Relaxed surfaces of La5Ga (C2/m)

Miller indices refer to the conventional cell with roughly a = 12.6 Å, b = 3.9 Å, c = 9.0 Å, beta = 112.3°. A slab's termination, or an adsorbate's site, needn't be the most stable one. Unless it was free, the lattice is the bulk crystal's, which may come from another functional.

A (100) slab (2 Ga and 10 La atoms, net moment 0.7 μB), relaxed in r2SCAN:
12
Lattice="3.9102 0 0 0 8.9622 0 0 0 25.3398" pbc="T T F"
La 0 0.361 7.976
La 0 3.774 8.076
La 1.955 6.733 9.757
Ga 1.955 1.943 9.864
La 0 4.023 11.414
La 0 0.17 11.776
La 1.955 6.353 13.564
La 1.955 2.499 13.926
Ga 0 4.58 15.476
La 0 8.752 15.582
La 1.955 2.749 17.264
La 1.955 6.161 17.364

A (201) slab (3 Ga and 15 La atoms, net moment 2.3 μB), relaxed in r2SCAN with the first 6 atoms held:
18
Lattice="3.9102 0 0 -1.9551 12.8406 0 0 0 26.9843" pbc="T T F"
La 1.955 4.716 11.942
La 0 7.958 12.399
La 1.955 11.2 12.856
La 1.955 1.512 13.879
Ga 0 3.979 14.46
La 1.955 6.446 15.042
La 1.955 12.681 8.052
La 1.955 3.206 8.3
La 0 6.232 9.139
La 1.955 9.499 9.551
Ga 0 11.898 10.386
La 0 1.615 10.915
La 0 9.652 15.574
La 1.955 12.626 16.548
La 1.955 3.388 16.882
Ga 1.955 9.116 17.959
La 0 6.782 18.261
La 0 11.028 19.229

A (101) slab (4 Ga and 20 La atoms, net moment 0.8 μB), relaxed in r2SCAN with the first 12 atoms held:
24
Lattice="3.9102 0 0 0 18.1965 0 0 0 24.9461" pbc="T T F"
La 1.955 3.261 10.729
La 0 0 11.019
La 0 6.564 11.011
Ga 1.955 9.098 11.019
La 0 11.633 11.026
La 1.955 14.935 11.308
La 0 8.951 13.638
La 1.955 5.69 13.928
La 1.955 12.253 13.92
Ga 0 14.788 13.928
La 1.955 17.322 13.935
La 0 2.429 14.217
La 1.955 0.922 7.809
La 1.955 5.584 7.814
La 1.955 12.665 8.138
Ga 0 3.271 8.282
La 0 15.831 8.258
La 0 9.206 8.55
La 1.955 14.68 16.396
Ga 1.955 2.419 16.664
La 1.955 8.056 16.688
La 0 11.221 16.809
La 0 0.105 17.132
La 0 4.767 17.137

A (001) slab (2 Ga and 10 La atoms, net moment 0.6 μB), relaxed in r2SCAN with the first 4 atoms held:
12
Lattice="3.9102 0 0 -1.9551 6.3902 0 0 0 30.4646" pbc="T T F"
La 0 2.419 13.109
La 0 5.741 14.361
La 1.955 2.969 16.103
La 0 0.197 17.846
La 1.955 6.25 7.962
La 0 3.572 9.542
La 1.955 0.591 10.842
Ga 1.955 4.668 11.897
La 0 3.717 19.218
Ga 1.955 1.207 20.141
La 1.954 5.669 21.739
La -0.001 2.385 22.348
